Relaxed structures: Pnnm NiSb2(101) on F-43m AlSb(110)

2 cells of NiSb2(101) on 3 of AlSb(110), with [010] along [001]; the film is strained by +1.4% and −2.1% in the plane and +0.6% along its normal. The learned potential PET-MAD placed the film on the substrate, for up to three pairs of terminations. DFT then relaxed up to 6 Å on each side of the interface, with the rest of the substrate held and the rest of the film rigid, and the same atoms of each slab alone.

The interface (33 Al, 16 Ni and 65 Sb atoms), relaxed in r2SCAN+rVV10:
114
Lattice="0 6.1652 0 -13.0783 0 0 0 0 48" pbc="T T F"
Sb -10.903 1.735 6.753
Sb -6.543 1.735 6.753
Sb -2.184 1.735 6.753
Al -8.726 0.486 7.563
Al -4.366 0.486 7.563
Al -0.007 0.486 7.563
Al -10.896 3.056 9.08
Al -6.537 3.056 9.08
Al -2.177 3.056 9.08
Sb -13.076 4.606 9.219
Sb -8.717 4.606 9.219
Sb -4.357 4.606 9.219
Sb -10.897 1.57 11.333
Sb -6.538 1.57 11.333
Sb -2.178 1.57 11.333
Al -8.72 0.02 11.378
Al -4.36 0.02 11.378
Al -0.001 0.02 11.378
Al -10.899 3.083 13.536
Al -6.539 3.083 13.536
Al -2.18 3.083 13.536
Sb -8.719 4.624 13.536
Sb -4.359 4.624 13.536
Sb 0 4.624 13.536
Al -8.719 0 15.715
Al -4.359 0 15.715
Al 0 0 15.715
Sb -10.899 1.541 15.715
Sb -6.539 1.541 15.715
Sb -2.18 1.541 15.715
Al -10.899 3.083 17.895
Al -6.539 3.083 17.895
Al -2.18 3.083 17.895
Sb -8.719 4.624 17.895
Sb -4.359 4.624 17.895
Sb 0 4.624 17.895
Al -8.719 0 20.075
Al -4.359 0 20.075
Al 0 0 20.075
Sb -10.899 1.541 20.075
Sb -6.539 1.541 20.075
Sb -2.18 1.541 20.075
Al -10.899 3.083 22.255
Al -6.539 3.083 22.255
Al -2.18 3.083 22.255
Sb -8.719 4.624 22.255
Sb -4.359 4.624 22.255
Sb 0 4.624 22.255
Sb -10.909 1.485 24.349
Al -8.693 0.029 24.391
Al -0.038 0.003 24.411
Sb -6.499 1.541 24.441
Sb -2.207 1.565 24.474
Al -4.346 6.131 24.484
Al -10.877 3.015 26.487
Sb -13.06 4.537 26.514
Sb -8.729 4.564 26.476
Al -6.511 3.137 26.587
Al -2.235 3.116 26.678
Sb -4.377 4.731 26.78
Sb -10.773 1.32 28.546
Al -8.49 6.006 28.669
Al -13.051 6.066 28.661
Sb -2.104 1.502 28.835
Sb -6.647 1.714 28.825
Al -4.457 0.072 29.104
Sb -7.004 4.58 30.56
Sb -10.162 3.11 30.705
Sb -3.71 3.22 30.794
Sb -0.346 4.5 30.792
Ni -7.802 2.309 31.266
Ni -1.42 2.301 31.334
Ni -4.669 5.393 31.343
Ni -11.169 5.314 31.471
Sb -2.303 0.035 32.027
Sb -8.849 0.089 32.002
Sb -12.113 1.422 32.029
Sb -5.557 1.432 32.071
Sb -7.936 3.131 33.713
Sb -1.457 3.108 33.774
Sb -11.239 4.461 33.841
Sb -4.707 4.476 33.753
Ni -2.378 5.341 34.448
Ni -8.907 5.351 34.435
Ni -12.203 2.246 34.457
Ni -5.637 2.257 34.485
Sb -6.577 0.026 35.128
Sb -0.048 0.015 35.131
Sb -9.832 1.436 35.1
Sb -3.309 1.403 35.139
Sb -12.264 3.111 36.862
Sb -5.724 3.111 36.862
Sb -8.99 4.492 36.856
Sb -2.451 4.492 36.856
Ni -9.94 2.279 37.548
Ni -3.401 2.279 37.548
Ni -6.67 5.328 37.549
Ni -0.131 5.328 37.549
Sb -10.895 0.048 38.158
Sb -4.356 0.048 38.158
Sb -7.629 1.39 38.162
Sb -1.09 1.39 38.162
Sb -10.172 3.088 40.049
Sb -3.633 3.088 40.049
Sb -6.903 4.517 40.048
Sb -0.364 4.517 40.048
Ni -7.819 2.204 40.468
Ni -1.28 2.204 40.468
Ni -11.09 5.401 40.465
Ni -4.55 5.401 40.465
Sb -8.866 0.075 41.265
Sb -2.327 0.075 41.265
Sb -12.134 1.367 41.264
Sb -5.594 1.367 41.264

The strained slab of Pnnm NiSb2(101) alone (16 Ni and 32 Sb atoms), relaxed in r2SCAN+rVV10:
48
Lattice="0 6.1652 0 -13.0783 0 0 0 0 24" pbc="T T F"
Sb -9.811 3.125 6.83
Sb -3.272 3.125 6.83
Sb -6.541 4.461 6.829
Sb -0.002 4.461 6.829
Ni -7.586 2.305 7.568
Ni -1.047 2.305 7.568
Ni -10.856 5.282 7.569
Ni -4.317 5.282 7.569
Sb -8.521 0.009 7.95
Sb -1.982 0.009 7.95
Sb -11.79 1.413 7.951
Sb -5.251 1.413 7.951
Sb -7.905 3.14 9.835
Sb -1.366 3.14 9.835
Sb -11.175 4.447 9.836
Sb -4.636 4.447 9.836
Ni -12.132 2.228 10.454
Ni -5.593 2.228 10.454
Ni -8.862 5.36 10.451
Ni -2.323 5.36 10.451
Sb -13.077 0.016 11.124
Sb -6.537 0.016 11.124
Sb -9.807 1.406 11.123
Sb -3.268 1.406 11.123
Sb -12.236 3.102 12.862
Sb -5.697 3.102 12.862
Sb -8.962 4.483 12.856
Sb -2.423 4.483 12.856
Ni -9.912 2.269 13.547
Ni -3.373 2.269 13.547
Ni -6.643 5.319 13.548
Ni -0.103 5.319 13.548
Sb -10.867 0.038 14.157
Sb -4.328 0.038 14.157
Sb -7.601 1.381 14.161
Sb -1.062 1.381 14.161
Sb -10.144 3.079 16.048
Sb -3.605 3.079 16.048
Sb -6.875 4.507 16.047
Sb -0.336 4.507 16.047
Ni -7.792 2.195 16.467
Ni -1.252 2.195 16.467
Ni -11.062 5.391 16.464
Ni -4.523 5.391 16.464
Sb -8.838 0.066 17.265
Sb -2.299 0.066 17.265
Sb -12.106 1.357 17.263
Sb -5.567 1.357 17.263
